Relaxed point defects in YZnAsO (P63mc)

Each is one defect in a periodic cell, named by the atoms that it adds and removes. Nearby atoms may have rearranged, and its site needn't be the most stable one. Unless it was free, the lattice is the bulk crystal's, which may come from another functional.

One O vacancy (As14O13Y14Zn14, charge +2), loosely relaxed in r2SCAN+rVV10:
55
Lattice="1.9615 10.1924 0 -7.8461 6.7949 0 -1.9615 3.3975 10.5018" pbc="T T T"
Zn -1.904 3.391 0.085
Zn -3.967 6.731 0.103
Zn 0.001 6.851 0.104
Zn -5.895 10.113 0.077
Zn -1.885 10.209 0.083
Zn -3.974 13.662 0.069
Zn -5.884 16.981 0.069
As -1.947 5.664 0.797
As -3.856 9.043 0.759
As -5.893 12.401 0.766
As -1.989 12.513 0.76
As 0.01 2.199 0.963
As -5.946 5.693 0.999
As 0.064 9.093 0.991
Y -5.616 8.074 2.788
Y -3.921 11.32 2.802
Y -0.261 11.475 2.773
Y -5.875 14.414 2.789
Y -0.038 4.466 2.864
Y -3.947 4.601 2.878
Y -1.876 7.919 2.865
O -2.048 3.459 3.322
O -0.003 6.688 3.336
O -3.816 6.85 3.333
O -5.834 10.249 3.322
O -2.04 10.209 3.323
O -3.901 13.505 3.33
Zn -1.974 3.419 5.334
Zn -3.88 6.797 5.343
Zn -5.874 10.222 5.329
Zn -2.01 10.179 5.33
Zn -3.904 13.543 5.336
Zn -7.87 13.569 5.346
Zn -5.881 16.975 5.465
As -5.886 7.926 5.95
As -0.009 11.316 5.931
As -5.882 14.715 5.976
As -3.944 4.541 6.068
As -1.951 7.943 6.109
As -7.852 11.312 6.074
As -3.934 11.312 6.144
Y -7.866 9.074 8.037
Y -1.971 12.477 8.05
Y -1.964 5.653 8.056
Y -5.887 12.42 8.123
Y -7.865 15.855 8.113
Y -3.908 15.861 8.107
Y -3.906 9.076 8.159
O -1.962 3.375 8.589
O -3.907 6.789 8.585
O -5.935 10.139 8.604
O -1.922 10.254 8.605
O -7.85 13.566 8.585
O -3.899 13.607 8.594
O -5.897 17.033 8.571

One O vacancy (As14O13Y14Zn14, charge +1, atomic moments summing to 0.5 μB), loosely relaxed in r2SCAN+rVV10:
55
Lattice="1.9615 10.1924 0 -7.8461 6.7949 0 -1.9615 3.3975 10.5018" pbc="T T T"
Zn -1.921 3.393 0.086
Zn -3.956 6.749 0.091
Zn 0.002 6.834 0.093
Zn -5.887 10.139 0.083
Zn -1.906 10.207 0.085
Zn -3.959 13.641 0.087
Zn -5.881 16.983 0.083
As -1.951 5.664 0.806
As -3.873 9.044 0.785
As -5.894 12.419 0.797
As -1.975 12.496 0.789
As 0.011 2.222 0.927
As 0.044 9.08 0.941
As -5.922 5.685 0.958
Y -5.681 8.032 2.832
Y -3.922 11.321 2.829
Y -0.188 11.435 2.819
Y -5.875 14.494 2.839
Y -0.029 4.483 2.878
Y -3.944 4.583 2.889
Y -1.895 7.922 2.878
O -2.028 3.442 3.34
O -5.847 10.233 3.33
O -2.019 10.208 3.332
O -0.005 6.715 3.351
O -3.84 6.836 3.352
O -3.905 13.524 3.351
Zn -5.874 16.983 5.015
Zn -5.874 10.183 5.34
Zn -1.973 10.198 5.342
Zn -1.983 3.387 5.356
Zn -3.906 6.814 5.367
Zn -7.835 13.58 5.366
Zn -3.935 13.558 5.363
As -5.934 7.897 5.993
As 0.046 11.287 5.978
As -5.882 14.782 5.998
As -3.943 4.538 6.077
As -1.952 7.941 6.102
As -7.853 11.312 6.074
As -3.931 11.309 6.125
Y -7.861 9.052 8.04
Y -1.965 5.655 8.079
Y -3.914 9.071 8.137
Y -5.888 12.43 8.108
Y -1.97 12.472 8.062
Y -7.845 15.864 8.097
Y -3.933 15.869 8.096
O -1.964 3.378 8.589
O -3.915 6.793 8.583
O -5.92 10.153 8.589
O -1.928 10.237 8.59
O -7.842 13.571 8.583
O -3.909 13.603 8.589
O -5.893 17.021 8.59

One As vacancy (As13O14Y14Zn14, charge -3), relaxed in r2SCAN+rVV10:
55
Lattice="1.9615 10.1924 0 -7.8461 6.7949 0 -1.9615 3.3975 10.5018" pbc="T T T"
Zn -6.061 9.863 0.013
Zn -1.743 3.192 0.071
Zn -3.966 6.658 0.139
Zn 0.049 6.922 0.142
Zn -1.875 10.13 0.142
Zn -3.979 13.599 0.14
As -1.886 5.593 0.725
As -6.09 5.745 0.735
As 0.279 9.277 0.723
As -5.93 12.277 0.734
Zn -0.009 1.806 0.831
As -3.875 8.999 0.764
As -1.966 12.469 0.769
Y -0.021 4.275 2.674
Y -3.965 4.518 2.746
Y -1.939 7.906 2.745
Y -5.92 7.897 2.845
Y -3.909 11.28 2.773
Y -5.905 14.675 2.782
Y 0.046 11.305 2.888
O -2.053 3.406 3.318
O -3.872 6.747 3.278
O -0.013 6.786 3.257
O -2.002 10.133 3.316
O -5.825 10.155 3.303
O -3.946 13.544 3.287
O -5.892 16.837 3.408
Zn -1.994 3.397 5.326
Zn -3.92 6.784 5.287
Zn -0.01 6.759 5.255
Zn -1.975 10.15 5.325
Zn -5.881 10.176 5.311
Zn -3.936 13.557 5.299
Zn -5.883 16.928 5.386
As -7.849 11.301 6.023
As -3.969 4.53 6.051
As -5.889 7.913 6.073
As -1.962 7.898 6.08
As -3.921 11.306 6.087
As -0.015 11.305 6.058
As -5.9 14.662 6.102
Y -1.976 5.617 8.14
Y -3.935 9.047 8.136
Y -5.871 12.443 8.137
Y -7.862 15.824 8.14
Y -7.937 9.11 8.187
Y -1.903 12.51 8.158
Y -3.951 15.863 8.154
O -1.969 3.419 8.458
O -3.986 6.809 8.538
O -7.799 13.575 8.511
O -5.892 10.174 8.6
O -1.945 10.218 8.608
O -3.908 13.592 8.603
O -5.92 16.989 8.601

One As vacancy (As13O14Y14Zn14, charge +1), loosely relaxed in r2SCAN+rVV10:
55
Lattice="1.9615 10.1924 0 -7.8461 6.7949 0 -1.9615 3.3975 10.5018" pbc="T T T"
Zn -0.012 0.532 0.086
Zn -1.467 3.135 0.091
Zn -3.893 6.702 0.131
Zn 0.071 6.889 0.13
Zn -6.358 9.926 0.09
Zn -2.053 10.205 0.129
Zn -3.915 13.566 0.121
As -1.853 5.564 0.779
As -6.021 5.746 0.783
As -4.079 9.046 0.78
As 0.062 9.219 0.772
As -5.91 12.297 0.776
As -1.81 12.512 0.792
Y -3.903 4.508 2.84
Y -1.969 7.933 2.824
Y -3.96 11.311 2.821
Y -5.887 14.775 2.829
Y 0.014 4.616 2.917
Y -5.816 7.867 2.945
Y -0.076 11.293 2.934
O -1.866 3.357 3.283
O -3.883 6.763 3.319
O 0.008 6.861 3.306
O -5.958 10.122 3.28
O -2.016 10.187 3.311
O -3.948 13.59 3.251
O -5.895 17.088 3.305
Zn -1.932 3.377 5.312
Zn -3.915 6.77 5.345
Zn -5.866 10.144 5.306
Zn -1.995 10.232 5.335
Zn -7.831 13.634 5.328
Zn -3.97 13.57 5.267
Zn -5.903 17.004 5.342
As -3.946 4.484 5.992
As -1.975 7.963 6.028
As -7.814 11.33 6.006
As -5.883 7.905 6.096
As -3.956 11.332 6.071
As -0.019 11.33 6.096
As -5.875 14.743 6.08
Y -1.971 5.667 7.842
Y -7.879 9.072 8.145
Y -3.913 9.051 8.148
Y -5.916 12.46 8.141
Y -1.966 12.491 8.135
Y -7.859 15.836 8.143
Y -3.91 15.86 8.142
O -1.956 3.519 8.597
O -3.83 6.749 8.605
O -5.892 10.176 8.614
O -1.946 10.224 8.611
O -7.939 13.523 8.595
O -3.944 13.599 8.612
O -5.881 16.992 8.626

One As vacancy (As13O14Y14Zn14, charge -1), loosely relaxed in r2SCAN+rVV10:
55
Lattice="1.9615 10.1924 0 -7.8461 6.7949 0 -1.9615 3.3975 10.5018" pbc="T T T"
Zn -3.915 6.749 0.141
Zn 0.088 6.916 0.146
Zn -7.562 7.402 0.059
Zn -6.435 9.67 0.09
Zn -1.926 10.186 0.139
Zn -3.972 13.454 0.137
Zn -1.415 3.175 0.288
As -3.971 9.088 0.748
As 0.232 9.279 0.73
As -5.969 12.186 0.735
As -5.934 5.594 0.793
As -1.893 5.674 0.783
As -1.846 12.517 0.785
Y -3.943 4.524 2.799
Y -0.047 4.582 2.837
Y -5.841 7.888 2.752
Y -1.98 7.957 2.773
Y -3.957 11.321 2.787
Y -5.891 14.766 2.842
Y -0.059 11.362 2.855
O -5.978 10.11 3.245
O -1.965 3.416 3.329
O -3.921 6.812 3.306
O -0.006 6.863 3.297
O -1.985 10.214 3.305
O -3.978 13.564 3.298
O -5.883 17.096 3.292
Zn -1.974 3.408 5.344
Zn -3.943 6.803 5.325
Zn -5.892 10.139 5.265
Zn -1.992 10.221 5.329
Zn -7.853 13.618 5.324
Zn -3.974 13.557 5.32
Zn -5.876 17.029 5.323
As -3.976 4.527 6.033
As -7.826 11.325 6.018
As -5.888 7.928 6.138
As -1.988 7.955 6.051
As -3.973 11.307 6.076
As -0.018 11.332 6.078
As -5.898 14.756 6.071
Y -1.968 5.659 7.927
Y -1.963 12.491 8.128
Y -7.884 15.823 8.149
Y -3.926 9.028 8.204
Y -7.883 9.062 8.164
Y -5.943 12.468 8.167
Y -3.89 15.882 8.197
O -1.967 3.445 8.559
O -5.911 10.193 8.618
O -1.961 10.231 8.612
O -7.926 13.562 8.575
O -3.932 13.607 8.608
O -5.911 16.965 8.626
O -3.83 6.761 8.664

One As vacancy (As13O14Y14Zn14, charge -2, atomic moments summing to 0.6 μB), loosely relaxed in r2SCAN+rVV10:
55
Lattice="1.9615 10.1924 0 -7.8461 6.7949 0 -1.9615 3.3975 10.5018" pbc="T T T"
Zn -3.937 6.667 0.145
Zn 0.065 6.931 0.139
Zn -6.197 9.905 0.085
Zn -1.906 10.15 0.141
Zn -3.931 13.575 0.139
Zn -0.024 1.492 0.709
As -1.856 5.569 0.73
As -6.063 5.727 0.749
As 0.263 9.296 0.733
As -3.934 9.024 0.77
As -5.923 12.279 0.757
As -1.877 12.489 0.768
Y -3.95 4.513 2.75
Y 0.003 4.45 2.82
Y -1.958 7.917 2.753
Y -3.916 11.281 2.786
Y -5.891 14.703 2.787
Y -5.905 7.882 2.878
Y 0.021 11.293 2.921
O -1.959 3.384 3.295
O -3.868 6.751 3.277
O -0.009 6.77 3.265
O -1.99 10.15 3.313
O -5.864 10.165 3.31
O -3.948 13.547 3.269
O -5.889 16.864 3.409
Zn -1.973 3.38 5.316
Zn -3.924 6.78 5.297
Zn -0.009 6.787 5.279
Zn -5.876 10.166 5.322
Zn -1.982 10.178 5.33
Zn -3.954 13.555 5.28
Zn -5.888 16.927 5.392
As -3.966 4.507 6.004
As -7.843 11.313 6.014
As -5.895 7.91 6.068
As -1.968 7.92 6.055
As -3.933 11.316 6.087
As -0.014 11.303 6.064
As -5.9 14.665 6.117
Y -2 5.612 8.031
Y -3.948 9.058 8.121
Y -3.958 15.865 8.142
Y -7.936 9.101 8.189
Y -5.9 12.45 8.164
Y -1.91 12.516 8.159
Y -7.88 15.816 8.153
O -1.963 3.429 8.461
O -4.006 6.828 8.476
O -5.901 10.179 8.608
O -1.94 10.225 8.613
O -7.866 13.543 8.57
O -3.92 13.589 8.606
O -5.928 16.978 8.609
Zn -3.564 6.577 10.462

One As vacancy (As13O14Y14Zn14, charge -4, atomic moments summing to 0.6 μB), loosely relaxed in r2SCAN+rVV10:
55
Lattice="1.9615 10.1924 0 -7.8461 6.7949 0 -1.9615 3.3975 10.5018" pbc="T T T"
Zn -1.741 3.196 0.077
Zn -3.97 6.705 0.139
Zn 0.005 6.885 0.149
Zn -6.085 9.952 0.057
Zn -1.873 10.12 0.14
Zn -3.936 13.634 0.142
As -1.943 5.588 0.729
As -6.064 5.751 0.739
As 0.255 9.217 0.707
As -5.891 12.35 0.739
Zn -0.002 1.832 0.814
As -3.894 9.038 0.751
As -1.964 12.45 0.775
Y -0.008 4.245 2.59
Y -3.951 4.521 2.745
Y -1.92 7.907 2.694
Y -5.939 7.898 2.81
Y -3.9 11.278 2.769
Y 0.077 11.299 2.822
Y -5.909 14.667 2.761
O -2.051 3.401 3.314
O -3.864 6.751 3.276
O -0.016 6.831 3.275
O -2.008 10.127 3.31
O -5.814 10.163 3.303
O -3.942 13.544 3.3
O -5.883 16.825 3.408
Zn -1.981 3.392 5.317
Zn -3.918 6.786 5.277
Zn -0.024 6.75 5.263
Zn -1.974 10.138 5.315
Zn -5.893 10.179 5.304
Zn -3.93 13.555 5.311
Zn -5.885 16.921 5.386
As -3.958 4.53 6.06
As -5.891 7.911 6.07
As -1.967 7.89 6.109
As -7.852 11.299 6.058
As -3.924 11.298 6.094
As -0.016 11.299 6.056
As -5.903 14.654 6.109
Y -3.944 9.031 8.144
Y -1.973 5.594 8.207
Y -7.932 9.103 8.191
Y -5.885 12.45 8.152
Y -1.905 12.49 8.177
Y -7.867 15.825 8.151
Y -3.95 15.857 8.155
O -1.971 3.382 8.448
O -4.005 6.805 8.55
O -7.794 13.588 8.539
O -5.895 10.179 8.599
O -1.951 10.191 8.606
O -3.903 13.594 8.6
O -5.905 16.984 8.602

One Y vacancy (As14O14Y13Zn14, charge -3), relaxed in r2SCAN+rVV10:
55
Lattice="1.9615 10.1924 0 -7.8461 6.7949 0 -1.9615 3.3975 10.5018" pbc="T T T"
Zn -3.942 6.791 0.015
Zn -3.909 13.605 0.017
Zn -5.872 16.975 0.011
Zn -1.932 3.38 0.087
Zn -0.008 6.782 0.096
Zn -5.902 10.21 0.088
Zn -1.96 10.191 0.085
As -5.883 5.663 0.796
As 0.02 2.253 0.895
As -1.964 5.642 0.866
As 0 9.049 0.862
As -3.933 9.071 0.854
As -5.883 12.466 0.878
As -1.934 12.453 0.863
Y -3.914 4.531 2.848
Y -1.954 7.924 2.832
Y 0.009 4.522 2.896
Y -5.884 7.919 2.878
Y -3.926 11.312 2.853
Y 0.012 11.327 2.886
Y -5.875 14.733 2.852
O -3.924 6.806 3.289
O -0.012 6.803 3.307
O -1.961 10.184 3.297
O -3.921 13.593 3.272
O -1.952 3.389 3.364
O -5.892 10.176 3.366
O -5.883 16.999 3.355
Zn -3.972 6.838 5.296
Zn -1.912 10.207 5.302
Zn -7.864 13.536 5.311
Zn -3.921 13.585 5.272
Zn -1.932 3.372 5.398
Zn -5.921 10.17 5.4
Zn -5.88 17.016 5.396
As -3.936 4.548 5.957
As -1.973 7.93 6.009
As -3.915 11.326 5.968
As -5.895 14.705 5.968
As -5.895 7.93 6.134
As -7.852 11.321 6.129
As -0.001 11.321 6.118
Y -1.999 5.674 8.061
Y -3.901 9.088 8.078
Y -5.88 12.495 8.083
Y -2 12.455 8.07
Y -7.841 15.828 8.076
Y -3.9 15.828 8.082
O -3.905 6.817 8.589
O -1.949 10.177 8.595
O -7.878 13.599 8.591
O -3.924 13.59 8.573
O -2.486 3.686 8.666
O -5.401 10.49 8.659
O -5.869 16.413 8.663

One Zn vacancy (As14O14Y14Zn13, charge -2), loosely relaxed in r2SCAN+rVV10:
55
Lattice="1.9615 10.1924 0 -7.8461 6.7949 0 -1.9615 3.3975 10.5018" pbc="T T T"
Zn -1.885 3.372 0.133
Zn -3.984 6.755 0.128
Zn 0.004 6.872 0.132
Zn -1.906 10.143 0.124
Zn -5.949 10.177 0.128
Zn -3.89 13.662 0.123
As 0.013 2.106 0.776
As -6.021 5.739 0.774
As -1.955 5.668 0.789
As -3.917 9.064 0.807
As 0.147 9.146 0.771
As -5.862 12.459 0.809
As -1.946 12.453 0.808
Y 0.004 4.489 2.774
Y -3.95 4.556 2.778
Y -5.897 7.908 2.79
Y -1.918 7.946 2.762
Y -3.913 11.324 2.849
Y 0.038 11.317 2.8
Y -5.888 14.751 2.789
O -1.965 3.41 3.304
O -3.919 6.802 3.305
O -0.002 6.797 3.306
O -5.881 10.187 3.313
O -1.957 10.195 3.315
O -3.933 13.595 3.313
O -5.878 16.987 3.367
Zn -1.969 3.406 5.314
Zn -3.926 6.799 5.312
Zn -5.889 10.184 5.326
Zn -1.954 10.172 5.327
Zn -7.855 13.58 5.312
Zn -3.921 13.592 5.324
Zn -5.885 16.987 5.37
As -3.937 4.54 6.069
As -5.887 7.93 6.099
As -1.968 7.918 6.094
As -7.848 11.324 6.071
As -3.921 11.324 6.069
As -0.012 11.332 6.072
As -5.896 14.711 6.088
Y -3.93 9.064 8.124
Y -5.887 12.465 8.127
Y -7.856 15.853 8.132
Y -3.931 15.865 8.132
Y -1.97 5.588 8.191
Y -7.923 9.108 8.187
Y -1.895 12.502 8.187
O -1.964 3.403 8.488
O -3.934 6.797 8.613
O -5.881 10.216 8.607
O -1.954 10.193 8.61
O -7.838 13.589 8.608
O -3.92 13.602 8.603
O -5.894 16.985 8.605

One Zn vacancy (As14O14Y14Zn13, charge -1, atomic moments summing to 0.6 μB), relaxed in r2SCAN+rVV10:
55
Lattice="1.9615 10.1924 0 -7.8461 6.7949 0 -1.9615 3.3975 10.5018" pbc="T T T"
Zn -1.859 3.372 0.128
Zn -3.971 6.723 0.126
Zn 0.056 6.884 0.091
Zn -5.927 10.124 0.097
Zn -1.882 10.165 0.101
Zn -3.891 13.652 0.12
As -0.001 2.042 0.766
As -6.044 5.74 0.776
As -1.91 5.688 0.79
As -3.892 9.047 0.804
As 0.184 9.184 0.757
As -5.872 12.419 0.806
As -1.936 12.469 0.813
Y -0.011 4.515 2.833
Y -3.963 4.557 2.804
Y -5.906 7.908 2.844
Y -1.953 7.945 2.838
Y -5.89 14.752 2.839
Y -3.929 11.326 2.869
Y 0.016 11.331 2.863
O -1.969 3.419 3.306
O -3.924 6.804 3.316
O -0.005 6.814 3.31
O -5.898 10.183 3.309
O -1.966 10.193 3.311
O -3.938 13.594 3.315
O -5.883 16.986 3.377
Zn -1.973 3.413 5.32
Zn -3.933 6.801 5.328
Zn -5.892 10.181 5.326
Zn -1.962 10.18 5.326
Zn -7.851 13.594 5.323
Zn -3.926 13.587 5.328
Zn -5.883 16.989 5.38
As -3.944 4.541 6.06
As -5.889 7.934 6.102
As -1.971 7.923 6.081
As -7.845 11.331 6.053
As -3.928 11.321 6.063
As -0.014 11.334 6.055
As -5.89 14.716 6.09
Y -1.974 5.59 8.145
Y -3.932 9.066 8.111
Y -5.88 12.454 8.113
Y -1.9 12.507 8.132
Y -7.856 15.849 8.111
Y -3.931 15.875 8.125
Y -7.933 9.106 8.177
O -1.972 3.408 8.472
O -3.926 6.802 8.613
O -5.884 10.205 8.611
O -1.947 10.203 8.584
O -7.837 13.576 8.592
O -3.918 13.605 8.591
O -5.902 16.984 8.607

One interstitial O atom (As14O15Y14Zn14, charge -2), relaxed in r2SCAN+rVV10:
57
Lattice="1.9615 10.1924 0 -7.8461 6.7949 0 -1.9615 3.3975 10.5018" pbc="T T T"
Zn -3.947 6.753 0.032
Zn -1.961 3.399 0.075
Zn 0.011 6.789 0.072
Zn -5.898 10.233 0.064
Zn -1.92 10.194 0.053
Zn -3.912 13.598 0.08
Zn -5.892 16.988 0.078
As -3.915 9.047 0.601
As 0.025 2.271 0.782
As -5.893 5.666 0.81
As -1.97 5.677 0.766
As 0.008 9.047 0.81
As -1.955 12.439 0.788
As -5.865 12.472 0.815
Y -3.969 4.409 2.825
Y -0.079 4.633 2.824
Y 0.131 11.348 2.827
Y -5.67 8.035 2.903
Y -2.156 8.057 2.909
Y -3.931 11.088 2.904
Y -5.883 14.724 2.867
O -1.959 3.401 3.326
O -3.91 6.521 3.319
O 0.001 6.839 3.339
O -6.126 10.327 3.325
O -1.728 10.343 3.326
O -3.961 13.573 3.342
O -5.85 16.968 3.338
O -3.922 9.059 3.634
Zn -1.961 3.394 5.331
Zn -3.914 6.774 5.297
Zn -5.907 10.189 5.303
Zn -1.947 10.206 5.302
Zn -7.856 13.603 5.323
Zn -3.928 13.568 5.327
Zn -5.868 16.984 5.323
As -3.928 4.508 6.103
As -5.883 7.919 6.09
As -1.967 7.937 6.093
As -7.867 11.341 6.102
As -3.93 11.319 6.096
As 0.02 11.331 6.104
As -5.887 14.723 6.086
Y -1.966 5.669 8.114
Y -7.861 9.053 8.1
Y -3.928 9.058 8.091
Y -5.892 12.46 8.088
Y -1.96 12.463 8.102
Y -7.853 15.867 8.107
Y -3.925 15.857 8.101
O -5.893 10.165 8.53
O -3.902 13.602 8.55
O -1.961 3.4 8.575
O -3.924 6.796 8.563
O -1.958 10.195 8.566
O -7.861 13.625 8.558
O -5.88 16.984 8.575

One interstitial As atom (As15O14Y14Zn14, charge +1), loosely relaxed in r2SCAN+rVV10:
57
Lattice="1.9615 10.1924 0 -7.8461 6.7949 0 -1.9615 3.3975 10.5018" pbc="T T T"
Zn -1.969 3.404 0.076
Zn -3.912 6.835 0.075
Zn 0.027 6.764 0.06
Zn -5.852 10.196 0.074
Zn -1.992 10.156 0.079
Zn -3.907 13.609 0.078
Zn -5.906 16.987 0.088
As 0.025 2.276 0.768
As -5.871 5.692 0.775
As -1.96 5.682 0.791
As -0.017 9.03 0.772
As -1.959 12.425 0.771
As -5.847 12.45 0.788
As -3.925 9.059 0.897
Y -3.913 4.487 2.726
Y -0.022 4.556 2.749
Y 0.029 11.354 2.719
Y -5.871 14.73 2.723
Y -5.847 7.931 2.892
Y -1.985 7.94 2.917
Y -3.933 11.289 2.911
O 0.051 6.806 3.242
O -3.913 13.626 3.244
O -5.919 16.984 3.235
O -1.96 3.397 3.282
O -3.925 6.65 3.328
O -6.023 10.24 3.319
O -1.836 10.263 3.328
Zn -7.637 13.541 5.198
Zn -3.921 13.786 5.196
Zn -6.08 16.94 5.182
Zn -1.961 3.409 5.251
Zn -3.948 6.525 5.317
Zn -6.141 10.234 5.321
Zn -1.753 10.309 5.31
As -3.924 9.078 5.394
As -6.063 7.79 6.009
As -1.788 7.788 5.99
As -3.996 11.523 5.987
As -7.944 11.398 6.128
As -5.839 14.786 6.096
As -3.898 4.401 6.194
As 0.053 11.415 6.175
Y -5.918 12.466 8.11
Y -7.81 15.867 8.123
Y -1.977 5.657 8.186
Y -7.848 9.08 8.174
Y -3.918 9.061 8.201
Y -1.967 12.442 8.178
Y -3.922 15.825 8.154
O -1.963 10.158 8.543
O -1.959 3.399 8.595
O -3.93 6.82 8.56
O -5.865 10.214 8.566
O -3.961 13.549 8.582
O -7.826 13.612 8.578
O -5.855 16.999 8.583

One interstitial As atom (As15O14Y14Zn14, charge +3), loosely relaxed in r2SCAN+rVV10:
57
Lattice="1.9615 10.1924 0 -7.8461 6.7949 0 -1.9615 3.3975 10.5018" pbc="T T T"
Zn -1.982 3.394 0.079
Zn -3.933 6.828 0.089
Zn 0.022 6.78 0.08
Zn -1.977 10.147 0.065
Zn -5.892 10.218 0.074
Zn -3.882 13.599 0.057
Zn -5.895 16.994 0.131
As 0.01 2.286 0.786
As -5.874 5.667 0.788
As -1.971 5.675 0.775
As -0.01 9.043 0.793
As -3.939 9.07 0.84
As -1.953 12.41 0.773
As -5.847 12.472 0.774
Y -3.927 4.467 2.731
Y -0.042 4.567 2.741
Y -5.876 14.718 2.734
Y -5.867 7.938 2.795
Y -1.968 7.948 2.804
Y -3.925 11.304 2.793
Y 0.051 11.36 2.757
O -1.973 3.405 3.289
O -3.929 6.671 3.318
O 0.005 6.824 3.253
O -6.01 10.273 3.323
O -1.849 10.257 3.344
O -3.933 13.571 3.26
O -5.859 16.985 3.258
As -3.939 9.071 5.074
Zn -7.742 13.626 5.193
Zn -3.959 13.625 5.197
Zn -5.894 16.894 5.196
Zn -1.969 3.401 5.26
Zn -3.883 6.438 5.265
Zn -1.637 10.33 5.302
Zn -6.213 10.362 5.285
As -1.959 7.891 6.03
As -5.889 7.973 6.066
As -3.932 11.301 6.074
As -8.014 11.481 6.147
As -5.864 14.714 6.103
As 0.199 11.392 6.164
As -2.011 14.532 6.182
Y -2.009 5.648 8.234
Y -7.851 9.111 8.233
Y -1.93 12.429 8.229
Y -5.957 12.479 8.162
Y -3.917 15.794 8.174
Y -7.802 15.888 8.175
Y -3.935 9.07 8.297
O -1.969 3.402 8.632
O -3.949 6.814 8.563
O -5.88 10.231 8.579
O -1.954 10.162 8.562
O -3.953 13.504 8.569
O -7.885 13.636 8.578
O -5.809 17.012 8.557

One interstitial As atom (As15O14Y14Zn14, charge -1), loosely relaxed in r2SCAN+rVV10:
57
Lattice="1.9615 10.1924 0 -7.8461 6.7949 0 -1.9615 3.3975 10.5018" pbc="T T T"
Zn -2.002 3.257 0.127
Zn -0.057 6.69 0.12
Zn -3.922 6.801 0.122
Zn -1.867 10.097 0.131
Zn 1.872 10.206 0.144
Zn -4.836 10.752 0.094
Zn -3.972 13.686 0.152
As 0.114 2.318 0.787
As -1.997 5.559 0.852
As -5.899 5.739 0.888
As 0.03 8.944 0.94
As -2.04 12.376 0.867
As -5.92 12.559 1.042
As -3.78 8.951 1.101
Y -3.936 4.467 2.846
Y 0.01 4.508 2.917
Y -5.851 7.908 2.918
Y -0.043 11.267 2.873
Y -5.866 14.726 2.916
Y -1.936 7.877 2.989
Y -3.922 11.259 2.966
O -1.939 3.31 3.309
O -3.928 13.522 3.308
O -5.899 17.077 3.315
O -3.925 6.722 3.362
O -0.035 6.731 3.401
O -5.918 10.151 3.391
O -1.921 10.175 3.418
Zn -2.006 3.328 5.319
Zn -3.999 6.717 5.338
Zn -4.078 13.415 5.281
Zn -5.9 17.008 5.314
Zn -0.073 6.738 5.408
Zn -5.979 10.097 5.389
Zn -1.97 10.121 5.4
As -2.143 14.567 5.875
As -5.943 14.714 5.906
As -2.046 7.855 6.136
As -3.983 11.199 6.09
As -7.919 11.285 6.111
As -0.017 11.275 6.098
As -5.928 7.86 6.155
Y -2.528 5.404 7.85
Y -1.978 12.252 8.097
Y -5.761 12.467 8.11
Y -3.982 8.912 8.22
Y -7.908 9.215 8.22
Y -4.286 15.728 8.196
Y -7.805 15.843 8.165
O -2.155 3.279 8.63
O -4.195 6.648 8.625
O -2.012 10.077 8.636
O -5.833 10.176 8.633
O -3.747 13.405 8.628
O -6.007 17.235 8.665
O -6.075 14.593 8.802
As -8.41 13.045 9.339

One interstitial As atom (As15O14Y14Zn14, charge -3), loosely relaxed in r2SCAN+rVV10:
57
Lattice="1.9615 10.1924 0 -7.8461 6.7949 0 -1.9615 3.3975 10.5018" pbc="T T T"
Zn -1.931 3.445 0.004
Zn -3.899 6.813 0.028
Zn 0.009 6.774 0.014
Zn -5.846 10.227 0.019
Zn -1.884 10.286 0.011
Zn -7.725 6.823 0.097
As 0.027 2.321 0.629
As -3.82 9.111 0.633
As 0.059 9.069 0.569
As -5.789 5.615 0.72
As -5.841 12.505 0.717
As -1.934 5.676 0.766
As -1.901 12.515 0.794
Y -3.93 11.582 2.739
Y -0.014 4.287 2.823
Y -1.635 7.949 2.807
Y -3.895 4.618 2.872
Y -0.206 11.115 2.883
Y -6.061 14.77 2.877
Y -5.113 8.334 3.007
As -7.426 7.24 3.21
O -2.04 3.395 3.318
O 0.035 6.431 3.29
O -2.342 10.193 3.307
O -3.876 13.695 3.335
O -3.58 6.798 3.392
O -5.733 10.439 3.365
O -0.009 9.032 3.587
Zn -1.935 3.333 5.299
Zn -1.997 10.137 5.277
Zn -7.825 13.546 5.261
Zn -3.894 13.64 5.325
Zn -3.821 6.793 5.4
Zn -5.83 10.287 5.391
Zn -5.855 17.008 5.452
As -3.874 4.533 6.062
As -1.888 7.923 6.147
As -5.771 8 6.122
As -7.852 11.294 6.089
As -0.048 11.308 6.121
As -3.867 11.39 6.133
As -5.877 14.697 6.088
Y -3.891 15.873 8.009
Y -1.932 5.685 8.122
Y -7.809 9.073 8.096
Y -3.9 9.072 8.106
Y -5.837 12.493 8.079
Y -1.906 12.475 8.098
Y -7.821 15.856 8.065
O -1.892 3.421 8.543
O -3.928 6.801 8.517
O -5.842 10.232 8.53
O -1.933 10.175 8.532
O -7.788 13.604 8.514
O -3.872 13.668 8.525
O -5.83 16.96 8.478
Zn -5.818 16.986 10.466
